Relaxed structures from a DFT study of the I2 stacking fault on (0001) in a random wurtzite Zn0.833Mg0.167O alloy

They can include metastable forms and reference structures, such as a clean host or a free molecule. Learned potentials proposed many of the starting structures, and made any amorphous part.

The alloy (Mg12O72Zn60), relaxed in r2SCAN:
144
Lattice="9.7193 -5.6115 0 0 11.2229 0 1.6199 -0.9352 15.6269" pbc="T T T"
Zn 8.095 -4.671 0.305
Zn 3.257 -1.86 0.301
Zn 6.479 -1.872 0.308
Zn 9.721 -1.884 0.301
Zn 1.634 0.937 0.303
Zn 4.847 0.934 0.308
Mg 8.114 0.918 0.29
Zn 3.238 3.736 0.314
Zn 6.468 3.745 0.312
Mg 9.743 3.738 0.294
Zn 1.623 6.546 0.304
Zn 4.855 6.547 0.308
O 3.239 -1.869 2.279
O 6.481 -1.861 2.284
O 9.721 -1.869 2.279
O 1.613 0.931 2.28
O 4.859 0.937 2.283
O 8.1 0.938 2.26
O 3.24 3.738 2.287
O 6.49 3.731 2.292
O 9.71 3.742 2.264
O 1.624 6.545 2.283
O 4.86 6.547 2.284
O 8.097 6.546 2.283
Zn 6.482 -3.732 2.904
Zn 9.713 -3.736 2.906
Zn 4.853 -0.932 2.91
Zn 8.109 -0.922 2.911
Zn 3.23 1.86 2.911
Mg 6.485 1.858 2.892
Zn 9.72 1.871 2.906
Zn 1.618 4.674 2.918
Zn 4.872 4.671 2.91
Mg 8.101 4.681 2.894
Zn 3.24 7.488 2.914
Zn 1.609 10.275 2.907
O 9.713 -3.742 4.89
O 1.616 -0.931 4.89
O 4.861 -0.929 4.893
O 8.102 -0.936 4.894
O 3.25 1.877 4.894
O 6.475 1.872 4.867
O 9.723 1.868 4.894
O 1.628 4.682 4.898
O 4.851 4.661 4.896
O 8.098 4.671 4.868
O 3.236 7.479 4.896
O 6.471 7.478 4.888
Zn 4.854 -2.799 5.518
Zn 8.086 -2.811 5.52
Zn 3.235 0.006 5.515
Zn 6.486 0.011 5.523
Zn 9.72 -0.003 5.536
Zn 1.62 2.801 5.512
Mg 4.872 2.797 5.525
Zn 8.095 2.8 5.517
Mg 3.25 5.614 5.515
Zn 6.476 5.599 5.507
Zn 9.707 5.608 5.521
Zn 1.622 8.428 5.529
O 9.716 -5.607 7.5
O 8.097 -2.805 7.502
O 3.246 0.006 7.501
O 6.48 0.001 7.508
O 9.733 -0.011 7.525
O 1.613 2.812 7.5
O 4.861 2.803 7.492
O 8.099 2.804 7.5
O 3.224 5.617 7.487
O 6.472 5.604 7.493
O 1.62 8.412 7.516
O 4.856 8.415 7.503
Zn 3.241 -1.86 8.129
Zn 6.474 -1.876 8.131
Mg 9.711 -1.884 8.128
Zn 1.625 0.941 8.119
Zn 4.863 0.94 8.144
Zn 8.106 0.932 8.131
Zn 3.245 3.743 8.121
Zn 6.477 3.736 8.133
Zn 9.717 3.749 8.13
Mg 1.623 6.549 8.145
Zn 4.85 6.535 8.122
Zn 8.085 6.545 8.116
O 6.488 -1.866 10.114
O 9.723 -1.861 10.093
O 1.616 0.93 10.099
O 4.86 0.944 10.119
O 8.115 0.934 10.113
O 3.232 3.747 10.098
O 6.478 3.747 10.105
O 9.725 3.732 10.109
O 4.853 6.549 10.099
O 8.096 6.544 10.095
O 1.6 6.558 10.11
O 3.233 9.35 10.108
Zn 4.859 -2.8 10.725
Zn 8.119 -2.813 10.728
Zn 3.237 -0.004 10.728
Zn 6.49 0.015 10.738
Mg 9.724 -0.009 10.747
Zn 1.612 2.8 10.724
Zn 4.852 2.825 10.733
Zn 8.094 2.81 10.729
Zn 3.222 5.623 10.723
Zn 6.474 5.619 10.728
Zn 9.71 5.603 10.722
Mg 1.623 8.419 10.739
O 4.869 -2.798 12.703
O 8.103 -2.808 12.703
O 3.251 0.004 12.705
O 6.473 -0.003 12.716
O 9.717 -0.006 12.717
O 1.629 2.799 12.701
O 4.86 2.81 12.706
O 8.097 2.805 12.712
O 3.236 5.616 12.701
O 6.478 5.62 12.703
O 9.719 5.604 12.702
O 1.616 8.418 12.71
Zn 8.106 -4.677 13.327
Zn 3.242 -1.87 13.328
Mg 6.492 -1.872 13.313
Zn 9.727 -1.888 13.336
Zn 1.622 0.924 13.323
Mg 4.863 0.948 13.315
Zn 8.091 0.934 13.346
Zn 3.244 3.748 13.328
Zn 6.475 3.753 13.329
Zn 1.619 6.546 13.35
Zn 4.853 6.555 13.325
Zn 9.713 3.74 13.352
O 3.249 -1.87 15.306
O 6.489 -1.868 15.283
O 9.723 -1.879 15.309
O 1.623 0.926 15.301
O 4.861 0.94 15.285
O 8.109 0.927 15.328
O 3.24 3.739 15.306
O 6.475 3.742 15.306
O 9.73 3.733 15.33
O 1.619 6.548 15.32
O 8.096 6.546 15.305
O 4.861 6.551 15.303

The alloy (Mg12O72Zn60), relaxed in r2SCAN:
144
Lattice="9.7193 -5.6115 0 0 11.2229 0 -1.6199 -0.9352 15.626" pbc="T T T"
Zn 8.094 -4.67 0.305
Zn 3.256 -1.86 0.303
Zn 6.478 -1.872 0.307
Zn 1.634 0.938 0.306
Zn 4.848 0.932 0.309
Mg 8.111 0.919 0.295
Zn 0 3.729 0.305
Zn 3.237 3.734 0.311
Zn 6.469 3.744 0.314
Zn 1.619 6.547 0.302
Zn 4.855 6.547 0.306
Mg 0.022 9.353 0.293
O 8.096 -4.675 2.282
O 3.238 -1.872 2.281
O 6.478 -1.864 2.283
O 1.616 0.935 2.283
O 4.863 0.931 2.284
O 8.093 0.942 2.265
O 0.001 3.746 2.282
O 3.242 3.734 2.285
O 6.49 3.732 2.294
O 1.616 6.547 2.282
O 4.86 6.545 2.283
O -0.01 9.362 2.262
Zn 6.48 -3.733 2.907
Zn 1.611 -0.944 2.907
Zn 4.853 -0.936 2.915
Zn 8.099 -0.922 2.914
Zn -0.01 1.876 2.907
Zn 3.242 1.856 2.913
Mg 6.477 1.862 2.904
Zn 1.627 4.678 2.914
Zn 4.868 4.669 2.903
Mg 8.099 4.684 2.897
Zn -0.007 7.494 2.905
Zn 3.238 7.479 2.907
O 6.475 -3.742 4.891
O 1.62 -0.93 4.891
O 4.864 -0.939 4.898
O 8.108 -0.928 4.897
O 0.01 1.876 4.891
O 3.242 1.868 4.895
O 6.489 1.865 4.879
O 1.609 4.663 4.895
O 4.861 4.67 4.891
O 8.099 4.68 4.872
O -0.006 7.481 4.891
O 3.231 7.478 4.889
Zn 4.848 -2.815 5.522
Zn 8.1 -2.808 5.51
Zn -0.009 0.004 5.517
Zn 3.246 -0.002 5.523
Zn 6.481 0.001 5.54
Mg 1.631 2.799 5.516
Zn 4.872 2.793 5.52
Zn 8.099 2.821 5.533
Mg 0.009 5.617 5.514
Zn 3.234 5.601 5.503
Zn 6.481 5.608 5.52
Zn 1.611 8.423 5.515
O 4.859 -2.806 7.503
O 8.093 -2.8 7.498
O 0.007 0.005 7.5
O 3.24 -0.002 7.509
O 6.494 -0.011 7.526
O 1.622 2.804 7.486
O 4.862 2.803 7.503
O 8.1 2.801 7.516
O -0.015 5.618 7.485
O 3.233 5.604 7.492
O 6.479 5.616 7.5
O 1.616 8.414 7.501
Zn 8.106 -4.669 8.119
Zn 3.235 -1.879 8.132
Mg 6.472 -1.885 8.128
Zn 1.625 0.942 8.141
Zn 4.865 0.931 8.132
Mg 8.104 0.938 8.146
Zn 0.007 3.743 8.119
Zn 3.238 3.735 8.129
Zn 6.478 3.75 8.133
Zn 1.611 6.535 8.121
Zn 4.846 6.543 8.115
Zn 0.003 9.363 8.129
O 8.096 -4.681 10.099
O 3.248 -1.867 10.115
O 6.483 -1.861 10.093
O 1.62 0.944 10.117
O 4.875 0.933 10.114
O 8.08 0.947 10.11
O -0.008 3.748 10.096
O 3.237 3.746 10.102
O 6.486 3.732 10.111
O 1.612 6.549 10.099
O 4.856 6.544 10.095
O -0.007 9.35 10.108
Zn 4.88 -2.813 10.727
Zn 8.092 -2.811 10.724
Zn -0.002 -0.003 10.728
Zn 3.25 0.014 10.737
Mg 6.484 -0.009 10.747
Zn 1.612 2.826 10.732
Zn 4.853 2.81 10.728
Mg 8.103 2.807 10.741
Zn -0.018 5.622 10.723
Zn 3.233 5.618 10.727
Zn 6.471 5.604 10.722
Zn 1.619 8.423 10.725
O 4.863 -2.808 12.702
O 8.108 -2.812 12.701
O 0.011 0.004 12.705
O 3.233 -0.003 12.715
O 6.476 -0.006 12.717
O 1.62 2.81 12.705
O 4.856 2.806 12.71
O 8.096 2.807 12.712
O -0.005 5.616 12.702
O 3.238 5.62 12.702
O 6.48 5.605 12.702
O 1.629 8.425 12.703
Zn 8.102 -4.687 13.324
Mg 3.252 -1.872 13.312
Zn 6.487 -1.888 13.336
Mg 1.624 0.947 13.315
Zn 4.85 0.934 13.346
Zn 0.004 3.748 13.328
Zn 3.235 3.752 13.328
Zn 4.866 6.546 13.325
Zn 1.612 6.555 13.325
Zn 0.002 9.354 13.329
Zn 8.097 0.934 13.35
Zn 6.472 3.74 13.352
O 8.103 -4.684 15.302
O 3.248 -1.869 15.282
O 6.482 -1.878 15.309
O 1.623 0.939 15.284
O 4.868 0.928 15.327
O 8.096 0.939 15.321
O -0.001 3.739 15.306
O 3.235 3.742 15.306
O 6.488 3.735 15.329
O 4.855 6.546 15.303
O 1.619 6.551 15.304
O 0.009 9.355 15.306

The alloy (Mg12O72Zn60), relaxed in r2SCAN:
144
Lattice="9.7193 -5.6115 0 0 11.2229 0 0 1.8705 15.6264" pbc="T T T"
Zn 6.477 -1.873 0.307
Zn 1.634 0.938 0.304
Zn 4.847 0.934 0.308
Mg 8.11 0.92 0.291
Zn 0 3.729 0.3
Zn 3.238 3.737 0.312
Zn 6.47 3.745 0.313
Zn 1.621 6.548 0.304
Zn 4.855 6.547 0.307
Zn 8.095 6.551 0.308
Mg 0.023 9.351 0.297
Zn 3.254 9.362 0.303
O 6.477 -1.864 2.283
O 9.718 -1.867 2.279
O 1.615 0.936 2.281
O 4.857 0.935 2.284
O 8.089 0.941 2.261
O 3.243 3.74 2.286
O 6.495 3.732 2.293
O 9.711 3.745 2.265
O 1.618 6.548 2.283
O 4.863 6.544 2.283
O 8.1 6.545 2.286
O 3.234 9.35 2.28
Zn 9.714 -3.734 2.907
Zn 4.848 -0.935 2.906
Zn 8.102 -0.92 2.906
Zn 3.235 1.865 2.91
Mg 6.475 1.864 2.9
Zn 9.708 1.871 2.908
Zn 1.618 4.676 2.91
Zn 4.876 4.667 2.907
Mg 8.105 4.681 2.904
Zn 3.244 7.48 2.913
Zn 6.484 7.489 2.906
Zn 1.608 10.284 2.912
O 4.851 -0.938 4.89
O 8.094 -0.933 4.889
O -0.001 1.874 4.892
O 3.243 1.876 4.894
O 6.483 1.866 4.875
O 1.63 4.684 4.891
O 4.864 4.673 4.893
O 8.109 4.671 4.88
O 0.004 7.489 4.893
O 3.229 7.468 4.894
O 6.479 7.476 4.89
O 1.615 10.284 4.894
Zn 8.095 -2.803 5.517
Zn 3.231 0.006 5.518
Zn 6.467 -0.001 5.525
Zn 1.618 2.813 5.515
Zn 4.874 2.802 5.526
Zn 8.093 2.803 5.54
Zn 0.001 5.61 5.51
Mg 3.254 5.603 5.516
Zn 6.492 5.6 5.521
Mg 1.627 8.418 5.514
Zn 4.851 8.408 5.504
Zn 0 11.232 5.533
O 8.098 -2.8 7.499
O 3.236 -0.004 7.503
O 6.478 0 7.504
O 9.713 0.006 7.498
O 1.627 2.812 7.5
O 4.862 2.803 7.51
O 8.113 2.794 7.525
O 3.242 5.609 7.486
O 6.483 5.609 7.504
O 1.603 8.422 7.485
O 4.851 8.41 7.493
O 0.001 11.217 7.518
Zn 6.465 -1.874 8.115
Zn 1.622 0.946 8.129
Zn 4.854 0.927 8.134
Mg 8.092 0.921 8.129
Zn 0.006 3.747 8.118
Zn 3.246 3.747 8.141
Zn 6.486 3.737 8.134
Zn 1.627 6.547 8.119
Zn 4.858 6.541 8.129
Zn 8.098 6.557 8.131
Zn 3.229 9.34 8.122
Mg 0.003 9.354 8.146
O 6.476 -1.873 10.095
O 9.716 -1.875 10.098
O 1.613 0.933 10.108
O 4.868 0.939 10.116
O 8.103 0.945 10.094
O 6.495 3.739 10.115
O 3.241 3.75 10.117
O 9.699 3.752 10.111
O 8.106 6.539 10.11
O 1.612 6.553 10.097
O 4.858 6.553 10.102
O 3.232 9.355 10.099
Zn 8.091 -2.813 10.721
Zn 3.239 0.005 10.725
Zn 6.5 -0.007 10.728
Zn 9.712 -0.006 10.725
Zn 1.618 2.803 10.727
Zn 4.869 2.82 10.737
Mg 8.104 2.797 10.748
Zn 3.233 5.631 10.731
Zn 6.474 5.616 10.728
Zn 1.602 8.428 10.723
Zn 4.853 8.425 10.727
Mg 0.003 11.225 10.739
O 8.1 -2.813 12.701
O 3.248 0.007 12.704
O 6.482 -0.002 12.703
O 1.631 2.81 12.704
O 4.852 2.803 12.716
O 8.096 2.8 12.718
O 0.008 5.606 12.701
O 3.24 5.617 12.705
O 6.477 5.612 12.71
O 9.716 5.612 12.71
O 1.615 8.422 12.702
O 4.858 8.426 12.702
Zn 6.486 -1.871 13.326
Zn 1.621 0.936 13.328
Mg 4.871 0.933 13.313
Zn 8.107 0.918 13.336
Zn 0.002 3.729 13.323
Zn 6.47 3.74 13.345
Mg 3.243 3.754 13.314
Zn 1.624 6.554 13.328
Zn 4.856 6.558 13.328
Zn 3.233 9.36 13.325
Zn 9.717 3.741 13.351
Zn 8.093 6.546 13.352
O 6.477 -1.873 15.304
O 1.628 0.937 15.306
O 4.867 0.938 15.284
O 8.101 0.928 15.309
O 0.003 3.732 15.302
O 3.241 3.747 15.284
O 6.487 3.734 15.327
O 9.716 3.744 15.321
O 1.619 6.545 15.306
O 4.856 6.548 15.306
O 8.11 6.54 15.329
O 3.24 9.356 15.303

The alloy (Mg12O72Zn60), relaxed in r2SCAN:
144
Lattice="9.7193 -5.6115 0 0 11.2229 0 -1.6199 0.9352 15.6258" pbc="T T T"
Zn 8.095 -4.67 0.304
Zn 3.256 -1.86 0.3
Zn 6.478 -1.872 0.306
Zn 1.633 0.938 0.303
Zn 4.846 0.933 0.306
Mg 8.108 0.92 0.294
Zn 0.001 3.728 0.302
Zn 3.237 3.735 0.321
Zn 6.467 3.746 0.313
Zn 1.622 6.547 0.314
Zn 4.856 6.548 0.304
Mg 0.021 9.353 0.294
O 8.1 -4.675 2.281
O 3.239 -1.871 2.277
O 6.48 -1.861 2.282
O 1.611 0.929 2.28
O 4.857 0.933 2.28
O 8.084 0.944 2.263
O -0.001 3.743 2.28
O 3.241 3.734 2.298
O 6.489 3.735 2.292
O 1.619 6.549 2.297
O 4.865 6.549 2.28
O -0.013 9.36 2.262
Zn 6.487 -3.73 2.901
Zn 4.853 -0.934 2.908
Zn 8.105 -0.918 2.907
Zn 3.232 1.848 2.911
Zn -0.005 1.876 2.907
Mg 6.469 1.867 2.9
Zn 1.615 4.673 2.918
Zn 4.873 4.676 2.905
Mg 8.098 4.685 2.897
Zn -0.017 7.491 2.902
Zn 3.249 7.485 2.911
Zn 1.61 10.273 2.904
O 6.486 -3.745 4.879
O 4.866 -0.935 4.885
O 8.102 -0.931 4.884
O 0.002 1.867 4.886
O 3.239 1.868 4.887
O 6.472 1.873 4.869
O 1.627 4.682 4.893
O 4.852 4.671 4.884
O 8.096 4.676 4.866
O -0.007 7.487 4.88
O 3.235 7.479 4.886
O 1.621 10.281 4.882
Zn 3.248 -1.872 5.509
Zn 6.486 -1.88 5.509
Zn 1.624 0.926 5.511
Zn 4.858 0.937 5.522
Zn 8.09 0.946 5.518
Zn 0.006 3.743 5.506
Mg 3.237 3.732 5.495
Zn 6.478 3.746 5.518
Zn 4.864 6.546 5.498
Zn 8.102 6.537 5.517
Mg 1.608 6.554 5.488
Zn -0.008 9.359 5.513
O 3.245 -1.865 7.494
O 6.482 -1.875 7.489
O 1.625 0.94 7.497
O 4.873 0.932 7.504
O 8.085 0.941 7.5
O 0 3.74 7.493
O 3.238 3.741 7.472
O 6.489 3.73 7.498
O 4.855 6.539 7.486
O 8.099 6.534 7.496
O 1.616 6.55 7.465
O -0.003 9.35 7.495
Zn 8.099 -2.818 8.113
Zn 0.013 -0.001 8.124
Zn 3.246 0.009 8.128
Mg 6.485 -0.018 8.12
Zn 1.624 2.814 8.131
Zn 4.849 2.813 8.126
Mg 8.11 2.803 8.128
Zn -0.004 5.619 8.108
Zn 3.226 5.609 8.117
Zn 6.467 5.603 8.123
Zn 1.625 8.417 8.114
Zn 4.864 8.407 8.109
O 8.097 -2.811 10.099
O 3.249 0.004 10.116
O 6.486 0.014 10.091
O 1.622 2.814 10.114
O 4.878 2.802 10.112
O 8.077 2.818 10.101
O -0.007 5.619 10.094
O 3.237 5.617 10.096
O 6.489 5.599 10.108
O 1.613 8.419 10.097
O 4.86 8.414 10.094
O -0.01 11.216 10.108
Zn 1.62 -0.931 10.724
Zn 4.884 -0.942 10.725
Zn 8.094 -0.94 10.724
Zn 0 1.865 10.724
Zn 3.251 1.886 10.737
Zn 1.612 4.696 10.728
Zn 4.853 4.681 10.725
Zn -0.02 7.494 10.72
Zn 3.235 7.488 10.724
Zn 6.474 7.471 10.72
Mg 6.485 1.863 10.762
Mg 8.102 4.674 10.753
O 1.629 -0.929 12.703
O 4.865 -0.937 12.7
O 8.109 -0.94 12.701
O 0.012 1.874 12.702
O 3.232 1.869 12.716
O 6.477 1.866 12.727
O 1.619 4.681 12.703
O 4.855 4.677 12.708
O 8.095 4.675 12.72
O -0.006 7.487 12.699
O 3.238 7.49 12.7
O 6.48 7.474 12.7
Zn 4.866 -2.806 13.322
Zn 8.103 -2.817 13.32
Zn 0.004 0.002 13.329
Mg 3.253 -0.002 13.309
Zn 6.488 -0.019 13.338
Mg 1.622 2.819 13.314
Zn 4.848 2.807 13.347
Zn 0.005 5.62 13.331
Zn 3.233 5.623 13.328
Zn 1.612 8.424 13.324
Zn 8.101 2.803 13.359
Zn 6.47 5.611 13.353
O 8.103 -2.814 15.299
O 0.009 0.002 15.306
O 3.249 0.002 15.28
O 6.482 -0.007 15.311
O 1.62 2.812 15.284
O 4.866 2.8 15.327
O 8.098 2.807 15.328
O 0.001 5.611 15.31
O 3.232 5.612 15.307
O 6.488 5.605 15.328
O 1.618 8.42 15.304
O 4.856 8.417 15.3

The alloy (Mg12O72Zn60), relaxed in r2SCAN:
144
Lattice="9.7193 -5.6115 0 0 11.2229 0 0 -1.8705 15.626" pbc="T T T"
Zn 8.095 -4.669 0.305
Zn 3.257 -1.86 0.299
Zn 6.478 -1.872 0.307
Zn 1.633 0.937 0.304
Zn 4.846 0.932 0.305
Mg 8.109 0.919 0.294
Zn 0.001 3.729 0.302
Zn 3.237 3.735 0.322
Zn 6.467 3.746 0.313
Zn 1.623 6.546 0.314
Zn 4.857 6.549 0.304
Mg 0.022 9.352 0.294
O 8.1 -4.673 2.282
O 3.239 -1.87 2.276
O 6.481 -1.86 2.282
O 1.611 0.928 2.281
O 4.857 0.933 2.28
O 8.085 0.943 2.262
O 0 3.744 2.279
O 3.242 3.735 2.299
O 6.489 3.735 2.292
O 9.707 3.747 2.262
O 1.621 6.55 2.296
O 4.868 6.551 2.28
Zn 6.489 -3.726 2.907
Zn 9.715 -3.734 2.907
Zn 1.609 -0.952 2.906
Zn 4.853 -0.935 2.907
Zn 8.106 -0.918 2.91
Zn 3.232 1.848 2.91
Mg 6.469 1.866 2.896
Zn 9.703 1.878 2.901
Zn 1.615 4.674 2.918
Zn 4.874 4.679 2.905
Mg 8.1 4.686 2.893
Zn 3.251 7.486 2.909
O 6.49 -3.736 4.884
O 1.617 -0.946 4.884
O 4.863 -0.935 4.885
O 8.103 -0.93 4.886
O 0.003 1.87 4.885
O 3.239 1.868 4.887
O 6.471 1.872 4.865
O 9.713 1.869 4.88
O 1.629 4.685 4.893
O 4.855 4.677 4.885
O 8.099 4.675 4.861
O 3.241 7.482 4.884
Zn 8.104 -4.69 5.513
Zn 3.247 -1.872 5.513
Zn 6.482 -1.864 5.52
Zn 1.624 0.924 5.508
Zn 4.86 0.934 5.516
Zn 8.083 0.949 5.519
Zn 0.01 3.744 5.514
Mg 3.239 3.735 5.49
Zn 6.483 3.744 5.506
Zn 9.705 3.737 5.512
Mg 1.617 6.558 5.488
Zn 4.87 6.553 5.503
O 8.1 -4.682 7.492
O 3.242 -1.868 7.498
O 6.493 -1.876 7.502
O 9.707 -1.865 7.5
O 1.617 0.932 7.494
O 4.857 0.936 7.499
O 8.109 0.924 7.499
O 3.236 3.744 7.466
O 6.476 3.734 7.488
O 9.717 3.727 7.494
O 1.61 6.542 7.464
O 4.861 6.551 7.491
Zn 9.716 -5.626 8.115
Zn 4.865 -2.798 8.126
Mg 8.106 -2.824 8.118
Zn 3.236 0.002 8.131
Zn 6.475 0.002 8.126
Zn 1.617 2.812 8.108
Zn 4.846 2.812 8.12
Zn 8.087 2.797 8.126
Mg 0.013 5.61 8.13
Zn 3.233 5.617 8.109
Zn 6.479 5.604 8.11
Zn 1.629 8.404 8.121
O 9.716 -5.617 10.1
O 4.868 -2.802 10.115
O 8.106 -2.791 10.089
O 3.24 0.007 10.115
O 6.498 -0.004 10.114
O 9.697 0.012 10.103
O 1.613 2.813 10.095
O 4.857 2.812 10.1
O 8.108 2.793 10.11
O 3.231 5.614 10.093
O 6.478 5.609 10.095
O 1.608 8.408 10.104
Zn 6.503 -3.746 10.724
Zn 9.713 -3.746 10.724
Zn 1.619 -0.943 10.723
Zn 4.871 -0.92 10.736
Zn 3.232 1.889 10.729
Zn 6.472 1.874 10.726
Zn 1.6 4.688 10.72
Zn 4.852 4.685 10.724
Zn 8.091 4.665 10.721
Zn 3.239 7.487 10.723
Mg 8.106 -0.943 10.763
Mg 0.002 7.48 10.755
O 6.485 -3.743 12.699
O 1.632 -0.933 12.702
O 4.852 -0.937 12.716
O 8.097 -0.94 12.727
O 0.01 1.865 12.701
O 3.239 1.875 12.703
O 6.475 1.871 12.71
O 9.715 1.869 12.721
O 1.615 4.68 12.7
O 4.857 4.685 12.7
O 8.1 4.668 12.701
O 3.249 7.488 12.702
Mg 4.872 -2.808 13.309
Zn 8.108 -2.826 13.338
Zn 0.004 -0.012 13.32
Mg 3.242 0.013 13.314
Zn 6.468 0.001 13.347
Zn 1.625 2.813 13.331
Zn 4.853 2.817 13.328
Zn 3.232 5.618 13.325
Zn 6.486 5.611 13.322
Zn 1.624 8.419 13.329
Zn 8.09 2.805 13.354
Zn 0.002 5.608 13.359
O 4.869 -2.804 15.279
O 8.103 -2.813 15.31
O 0.004 -0.008 15.299
O 3.24 0.007 15.285
O 6.486 -0.006 15.328
O 9.718 0.001 15.328
O 1.621 2.805 15.31
O 4.852 2.807 15.307
O 8.108 2.8 15.33
O 3.238 5.615 15.304
O 6.477 5.612 15.3
O 1.629 8.419 15.306

The alloy (Mg12O72Zn60), relaxed in r2SCAN:
144
Lattice="9.7193 -5.6115 0 0 11.2229 0 1.6199 0.9352 15.6266" pbc="T T T"
Zn 6.478 -1.872 0.306
Zn 9.72 -1.883 0.301
Zn 1.634 0.936 0.303
Zn 4.846 0.933 0.305
Mg 8.109 0.92 0.294
Zn 3.238 3.735 0.321
Zn 6.467 3.746 0.313
Mg 9.741 3.741 0.294
Zn 1.623 6.546 0.314
Zn 4.857 6.548 0.304
Zn 8.095 6.553 0.304
Zn 3.257 9.362 0.299
O 6.481 -1.86 2.282
O 9.719 -1.869 2.279
O 1.613 0.926 2.279
O 4.858 0.933 2.28
O 8.085 0.944 2.263
O 3.243 3.733 2.298
O 6.49 3.735 2.292
O 9.706 3.747 2.262
O 1.62 6.548 2.296
O 4.867 6.549 2.28
O 8.098 6.548 2.281
O 3.24 9.352 2.275
Zn 9.715 -3.737 2.903
Zn 4.853 -0.935 2.907
Zn 8.107 -0.917 2.908
Zn 3.232 1.847 2.911
Mg 6.47 1.867 2.897
Zn 9.704 1.879 2.903
Zn 1.616 4.672 2.917
Zn 4.874 4.678 2.906
Mg 8.099 4.685 2.896
Zn 3.25 7.485 2.91
Zn 6.488 7.495 2.904
Zn 1.609 10.269 2.906
O 9.723 -3.749 4.881
O 4.866 -0.934 4.884
O 8.106 -0.927 4.885
O 3.24 1.863 4.888
O 6.472 1.875 4.867
O 9.714 1.871 4.881
O 1.63 4.677 4.891
O 4.853 4.673 4.886
O 8.096 4.678 4.864
O 3.236 7.479 4.884
O 6.486 7.487 4.883
O 1.617 10.272 4.883
Zn 6.489 -1.866 5.512
Zn 9.727 -1.877 5.503
Zn 1.624 0.918 5.509
Zn 4.863 0.934 5.519
Zn 8.085 0.952 5.519
Mg 3.239 3.729 5.493
Zn 6.482 3.745 5.513
Zn 9.7 3.742 5.519
Mg 1.614 6.547 5.488
Zn 4.866 6.55 5.5
Zn 8.102 6.54 5.512
Zn 3.252 9.351 5.512
O 6.486 -1.863 7.495
O 9.723 -1.872 7.489
O 1.619 0.923 7.493
O 4.864 0.942 7.501
O 8.112 0.932 7.501
O 3.236 3.74 7.47
O 6.476 3.741 7.495
O 9.728 3.73 7.5
O 4.852 6.549 7.487
O 8.096 6.541 7.491
O 1.599 6.555 7.466
O 3.235 9.35 7.495
Zn 8.106 -2.811 8.11
Zn 3.25 -0.002 8.123
Zn 6.486 0.011 8.13
Mg 9.726 -0.014 8.122
Zn 1.622 2.796 8.114
Zn 4.849 2.817 8.133
Zn 8.093 2.809 8.127
Zn 3.217 5.616 8.102
Zn 6.469 5.614 8.118
Zn 9.71 5.602 8.125
Mg 1.63 8.408 8.129
Zn 4.864 8.424 8.112
O 8.1 -2.808 10.095
O 3.228 -0.008 10.108
O 6.488 0.005 10.118
O 9.726 0.016 10.091
O 1.617 2.801 10.098
O 4.859 2.815 10.115
O 8.117 2.802 10.114
O 3.229 5.619 10.089
O 6.477 5.618 10.1
O 9.729 5.599 10.11
O 1.596 8.427 10.101
O 4.853 8.42 10.098
Zn 9.713 -3.752 10.721
Zn 4.859 -0.93 10.725
Zn 8.123 -0.94 10.725
Zn 3.238 1.864 10.725
Zn 6.489 1.888 10.736
Zn 1.613 4.671 10.726
Zn 4.849 4.699 10.726
Zn 8.093 4.681 10.726
Zn 3.22 7.493 10.719
Zn 6.474 7.49 10.724
Mg 9.724 1.863 10.765
Mg 1.623 10.284 10.753
O 9.72 -3.749 12.701
O 4.869 -0.928 12.704
O 8.105 -0.936 12.701
O 3.252 1.874 12.703
O 6.472 1.87 12.716
O 9.717 1.866 12.729
O 1.63 4.671 12.702
O 4.858 4.682 12.701
O 8.095 4.677 12.71
O 3.234 7.486 12.698
O 6.478 7.491 12.701
O 1.616 10.286 12.72
Zn 8.107 -2.806 13.323
Zn 3.243 0.001 13.329
Mg 6.492 -0.001 13.309
Zn 9.728 -0.019 13.339
Zn 1.623 2.794 13.322
Mg 4.862 2.82 13.314
Zn 8.087 2.807 13.348
Zn 3.245 5.62 13.331
Zn 6.473 5.623 13.327
Zn 4.852 8.424 13.324
Zn 9.71 5.611 13.353
Zn 1.622 8.414 13.359
O 8.096 -2.806 15.301
O 3.249 0.001 15.306
O 6.489 0.002 15.28
O 9.723 -0.007 15.312
O 1.624 2.797 15.3
O 4.86 2.812 15.284
O 8.106 2.8 15.329
O 3.241 5.611 15.31
O 6.472 5.612 15.307
O 9.728 5.605 15.329
O 1.619 8.418 15.328
O 4.858 8.42 15.304
